Relaxed point defects in CuInBeHgTe4 (I-4)

Each is one defect in a periodic cell, named by the atoms that it adds and removes. Nearby atoms may have rearranged, and its site needn't be the most stable one. Unless it was free, the lattice is the bulk crystal's, which may come from another functional.

One interstitial H atom (Be6Cu6HHg6In6Te24, charge +1), loosely relaxed in r2SCAN:
49
Lattice="3.0988 -9.2963 -6.09 3.0988 9.2963 -6.09 9.2963 -3.0988 6.09" pbc="T T T"
Be 6.189 -3.089 -9.17
Hg 9.563 -0.299 -8.862
Te 4.696 -4.346 -7.645
Te 7.632 -1.824 -7.61
Te 4.693 1.856 -7.645
In 6.276 -6.111 -6.148
Cu 9.305 -3.072 -6.077
In 6.178 0.054 -6.074
Cu 9.265 3.123 -6.088
In 6.174 6.201 -6.08
H 3.307 -7.762 -5.758
Te 8.023 -4.664 -4.517
Te 14.196 -4.677 -4.532
Te 4.378 -1.461 -4.535
Te 10.58 -1.461 -4.534
Te 8.006 1.516 -4.535
Te 4.38 4.713 -4.525
Te 4.518 -7.617 -4.412
Be 9.304 -6.179 -3.072
Be 3.096 0.026 -3.059
Be 9.296 0.029 -3.062
Be 9.301 6.141 -3.091
Be 3.063 -6.131 -3.031
Hg 12.384 -3.063 -3.019
Hg 6.199 -3.046 -3.028
Hg 6.21 3.115 -3.024
Hg 12.398 3.102 -3.022
Te 10.75 -11.058 -1.613
Te 7.788 -7.441 -1.564
Te 4.585 -4.874 -1.562
Te 10.777 -4.891 -1.566
Te 1.623 -1.266 -1.559
Te 7.82 -1.251 -1.563
Te 4.596 1.294 -1.558
Te 10.78 1.308 -1.558
Te 7.8 4.944 -1.561
In 9.286 -9.26 0.02
Cu 12.389 -6.151 -0.003
In 9.297 -3.075 -0.012
Cu 6.237 0.049 -0.01
Cu 12.376 0.03 0.006
In 9.296 3.128 -0.023
Te 11.114 -7.769 1.543
Te 7.51 -4.603 1.536
Te 4.986 -1.638 1.493
Te 11.11 -1.594 1.547
Te 7.499 1.644 1.552
Hg 9.333 0.039 3.01
Cu 9.226 -3.109 6.012

One interstitial H atom (Be6Cu6HHg6In6Te24, charge -1), relaxed in r2SCAN:
49
Lattice="3.0988 -9.2963 -6.09 3.0988 9.2963 -6.09 9.2963 -3.0988 6.09" pbc="T T T"
Be 6.226 -3.121 -9.124
Be 5.601 3.86 -8.427
Te 7.74 -1.815 -7.685
Te 4.753 -4.431 -7.649
Te 4.658 1.768 -7.553
H 4.91 4.766 -7.618
In 6.106 5.948 -6.298
In 6.199 -6.323 -6.096
Cu 3.148 -3.109 -6.133
Cu 9.337 -3.117 -6.127
In 6.267 -0.02 -6.114
Te 8.054 -4.763 -4.61
Te 14.268 -4.726 -4.56
Te 4.425 -1.503 -4.573
Te 10.609 -1.506 -4.552
Te 4.359 -7.651 -4.53
Te 8.054 1.472 -4.537
Te 4.36 4.644 -4.492
Hg 6.193 -9.318 -3.304
Be 9.32 -6.24 -3.086
Hg 6.274 -3.105 -3.121
Hg 12.453 -3.108 -3.088
Be 3.125 -0.032 -3.077
Be 9.344 -0.01 -3.052
Hg 6.221 3.081 -3.027
Te 10.8 -11.179 -1.554
Te 7.861 -7.592 -1.633
Te 4.791 -4.994 -1.617
Te 10.825 -4.941 -1.608
Te 1.653 -1.299 -1.596
Te 7.856 -1.308 -1.583
Te 4.639 1.227 -1.591
Te 10.833 1.299 -1.585
Te 7.855 4.882 -1.572
In 9.34 -9.331 -0.013
Cu 6.311 -6.329 -0.034
In 9.321 -3.147 -0.038
Cu 6.201 -0.09 -0.002
Cu 0.117 0.002 -0.002
In 9.336 3.065 -0.002
Cu 12.317 -0.052 0.058
Te 11.104 -7.765 1.513
Te 7.446 -4.581 1.479
Te 4.858 -1.732 1.455
Te 7.501 1.56 1.52
Te 11.061 -1.656 1.583
Hg 9.292 -6.107 2.948
Be 6.181 -3.096 2.988
Hg 9.276 -0.02 3.106

One interstitial H atom (Be6Cu6HHg6In6Te24, atomic moments summing to 0.6 μB), loosely relaxed in r2SCAN:
49
Lattice="3.0988 -9.2963 -6.09 3.0988 9.2963 -6.09 9.2963 -3.0988 6.09" pbc="T T T"
Be 6.19 -3.084 -9.158
Hg 9.419 -0.06 -9.02
Te 4.706 -4.361 -7.651
Te 7.65 -1.85 -7.624
Te 4.72 1.85 -7.637
In 6.238 -6.157 -6.109
Cu 3.125 -3.069 -6.073
Cu 9.297 -3.083 -6.069
In 6.202 0.01 -6.095
Cu 3.094 3.115 -6.077
H 3.174 -7.591 -5.881
Te 14.213 -4.668 -4.551
Te 4.473 -7.679 -4.459
Te 8.019 -4.691 -4.509
Te 4.385 -1.453 -4.515
Te 10.593 -1.464 -4.535
Te 8.024 1.498 -4.548
Te 4.384 4.722 -4.528
Be 9.308 0.017 -3.064
Be 9.246 6.142 -3.113
Be 3.111 -6.169 -3.027
Be 9.326 -6.171 -3.044
Hg 6.197 -3.069 -3.012
Hg 12.401 -3.069 -2.999
Be 3.083 0.016 -3.04
Hg 6.212 3.094 -3.04
Te 10.681 -11.088 -1.652
Te 7.827 -1.257 -1.562
Te 4.593 1.284 -1.551
Te 10.794 1.292 -1.562
Te 7.788 4.928 -1.559
Te 7.891 -7.413 -1.508
Te 4.598 -4.902 -1.543
Te 10.807 -4.896 -1.546
Te 1.592 -1.246 -1.538
Cu 12.318 -12.294 -0.047
In 9.309 -9.266 0.022
Cu 6.221 -6.178 0.009
In 3.089 -3.082 0.004
In 9.292 -3.088 0.006
Cu 6.235 0.029 0.004
In 9.309 3.123 -0.023
Te 4.958 -1.637 1.507
Te 11.159 -7.812 1.558
Te 7.507 -4.598 1.566
Te 11.108 -1.6 1.56
Te 7.499 1.649 1.554
Hg 9.329 -6.21 3.035
Hg 9.305 0.024 3.054
